Relaxed surfaces of Y5W2O12 (C2/m)

Miller indices refer to the conventional cell with roughly a = 12.4 Å, b = 5.8 Å, c = 7.6 Å, beta = 108.0°. A slab's termination, or an adsorbate's site, needn't be the most stable one. Unless it was free, the lattice is the bulk crystal's, which may come from another functional.

A (11-2) slab (72 O, 12 W and 30 Y atoms, net moment 2 μB), relaxed in r2SCAN+rVV10+U with the first 38 atoms held:
114
Lattice="6.7679 0 0 -0.1403 11.7721 0 0 0 33.5638" pbc="T T F"
O 2.576 7.179 13.919
O 1.878 0.428 14.441
O 1.985 4.426 14.417
O 5.287 6.364 14.404
O 5.374 10.397 14.407
W 3.543 5.555 14.532
O 4.595 3.749 14.781
Y 6.139 8.369 15.087
Y 3.235 10.59 15.132
Y 6.474 0.564 15.215
Y 2.805 2.31 15.298
Y 6.668 4.531 15.342
O 1.445 9.151 15.648
W 2.497 7.345 15.897
O 4.302 0.7 15.989
O 0.666 2.503 16.023
O 0.753 6.536 16.026
O 4.055 8.474 16.012
O 3.463 5.721 16.511
O 0.176 11.291 17.053
O 3.113 2.737 17.541
O 2.886 10.476 17.538
O 6.245 4.54 17.575
O 6.352 8.538 17.551
W 1.142 9.667 17.667
O 2.194 7.861 17.915
Y 3.879 0.709 18.221
Y 0.974 2.93 18.266
Y 4.073 4.676 18.349
Y 0.404 6.422 18.432
Y 4.267 8.643 18.477
O 5.952 1.491 18.783
W 0.096 11.458 19.031
O 1.794 0.814 19.147
O 1.901 4.812 19.123
O 5.033 6.615 19.157
O 5.12 10.648 19.16
O 1.062 9.833 19.645
O 0.518 10.638 7.659
O 0.006 7.896 8.013
O 3.162 9.791 8.031
O 3.484 2.07 8.28
O 6.681 3.929 8.304
W 1.467 9.014 8.307
O 2.518 7.298 8.508
Y 4.082 0.088 8.928
Y 4.537 3.975 8.945
Y 1.375 2.433 8.967
Y 0.811 5.84 9.07
Y 4.534 7.99 9.097
O 6.231 0.88 9.311
W 0.326 10.899 9.582
O 2.354 4.285 9.688
O 5.361 6.036 9.682
O 5.418 10.036 9.726
O 2.028 0.164 9.755
O 1.319 9.24 10.196
O 4.973 3.124 10.808
O 4.317 0.277 11.172
O 0.965 2.274 11.162
O 1.018 6.272 11.248
O 4.139 8.077 11.264
W 5.953 1.408 11.404
O 0.077 11.354 11.619
Y 1.79 4.212 11.993
Y 5.655 6.43 12.003
Y 1.969 8.208 12.096
Y 2.283 0.434 12.221
Y 5.064 9.971 12.175
O 3.829 5.088 12.521
W 4.883 3.263 12.757
O 6.562 8.343 12.833
O 3.107 2.395 12.915
O 6.511 4.384 12.905
O 2.923 10.145 12.873
O 5.886 1.548 13.331
O 4.661 3.692 20.233
O 0.672 2.845 20.649
O 4.036 0.856 20.659
O 0.716 6.867 20.69
O 3.845 8.669 20.731
W 5.665 1.977 20.807
O 6.718 0.152 21.043
Y 1.496 4.806 21.343
Y 5.343 7.042 21.389
Y 1.67 8.804 21.468
Y 1.989 1.028 21.571
Y 4.752 10.582 21.561
O 3.562 5.659 21.945
W 4.595 3.832 22.16
O 6.267 8.936 22.3
O 2.621 10.741 22.316
O 2.814 2.966 22.402
O 6.23 4.963 22.392
O 5.574 2.116 22.756
O 2.32 7.772 23.368
O 1.751 5.076 23.808
O 4.988 6.976 23.838
O 1.425 0.955 23.876
O 5.046 10.976 23.881
W 3.313 6.113 23.982
O 4.316 4.361 24.253
Y 5.873 9.023 24.467
Y 2.828 11.173 24.494
Y 6.01 1.265 24.619
Y 2.404 2.807 24.597
Y 6.465 5.152 24.636
O 1.121 9.714 25.056
O 3.866 1.311 25.259
O 0.295 3.17 25.284
W 2.172 7.998 25.257
O 0.477 7.221 25.533
O 3.633 9.117 25.551
O 3.121 6.374 25.905

A (11-2) slab (72 O, 12 W and 30 Y atoms, net moment 6 μB), relaxed in r2SCAN+rVV10+U with the first 38 atoms held:
114
Lattice="6.7679 0 0 -0.1403 11.7721 0 0 0 33.5638" pbc="T T F"
O 2.576 7.179 13.919
O 1.878 0.428 14.441
O 1.985 4.426 14.417
O 5.287 6.364 14.404
O 5.374 10.397 14.407
W 3.543 5.555 14.532
O 4.595 3.749 14.781
Y 6.139 8.369 15.087
Y 3.235 10.59 15.132
Y 6.474 0.564 15.215
Y 2.805 2.31 15.298
Y 6.668 4.531 15.342
O 1.445 9.151 15.648
W 2.497 7.345 15.897
O 4.302 0.7 15.989
O 0.666 2.503 16.023
O 0.753 6.536 16.026
O 4.055 8.474 16.012
O 3.463 5.721 16.511
O 0.176 11.291 17.053
O 3.113 2.737 17.541
O 2.886 10.476 17.538
O 6.245 4.54 17.575
O 6.352 8.538 17.551
W 1.142 9.667 17.667
O 2.194 7.861 17.915
Y 3.879 0.709 18.221
Y 0.974 2.93 18.266
Y 4.073 4.676 18.349
Y 0.404 6.422 18.432
Y 4.267 8.643 18.477
O 5.952 1.491 18.783
W 0.096 11.458 19.031
O 1.794 0.814 19.147
O 1.901 4.812 19.123
O 5.033 6.615 19.157
O 5.12 10.648 19.16
O 1.062 9.833 19.645
O 0.513 10.6 7.628
O 0.003 7.864 7.997
O 3.162 9.766 8.022
O 3.49 2.067 8.32
O 6.689 3.92 8.336
W 1.47 8.984 8.28
O 2.52 7.268 8.49
Y 4.541 3.964 8.948
Y 4.086 0.066 8.961
Y 1.387 2.415 9.015
Y 0.806 5.832 9.068
Y 4.528 7.982 9.077
O 6.249 0.843 9.263
W 0.327 10.87 9.546
O 2.019 0.143 9.736
O 2.367 4.301 9.707
O 5.356 6.036 9.69
O 5.415 10.012 9.712
O 1.315 9.209 10.171
O 4.995 3.109 10.808
O 4.266 0.196 11.2
O 1.085 2.273 11.219
W 5.969 1.387 11.341
O 0.994 6.257 11.264
O 4.12 8.075 11.256
O 0.079 11.333 11.58
Y 1.801 4.235 11.965
Y 5.62 6.457 11.981
Y 1.945 8.222 12.099
Y 2.269 0.428 12.201
Y 5.035 9.986 12.162
O 3.849 5.048 12.523
W 4.919 3.22 12.769
O 6.546 8.343 12.831
O 3.197 2.44 12.923
O 6.441 4.365 12.893
O 2.893 10.119 12.9
O 5.887 1.609 13.37
O 4.66 3.631 20.193
O 0.582 2.801 20.64
O 4.106 0.875 20.671
O 0.746 6.893 20.663
O 3.861 8.67 20.733
W 5.628 2.02 20.794
O 6.698 0.192 21.041
Y 1.51 4.812 21.362
Y 5.372 7.026 21.401
Y 1.694 8.791 21.465
Y 1.979 1.005 21.599
Y 4.786 10.555 21.583
O 3.56 5.679 21.984
W 4.578 3.853 22.222
O 2.694 2.967 22.345
O 6.287 8.938 22.307
O 2.644 10.755 22.3
O 6.281 5.044 22.364
O 5.552 2.131 22.755
O 2.324 7.804 23.392
O 1.76 5.097 23.828
O 1.412 0.939 23.857
O 4.992 7 23.852
O 5.051 10.976 23.874
W 3.311 6.143 24.018
O 4.299 4.397 24.301
Y 2.392 2.825 24.549
Y 5.879 9.03 24.487
Y 2.832 11.18 24.495
Y 6.006 1.276 24.616
Y 6.461 5.174 24.603
O 1.119 9.744 25.073
O 3.858 1.32 25.228
O 0.289 3.174 25.244
W 2.169 8.028 25.283
O 0.477 7.246 25.542
O 3.636 9.148 25.567
O 3.126 6.412 25.936
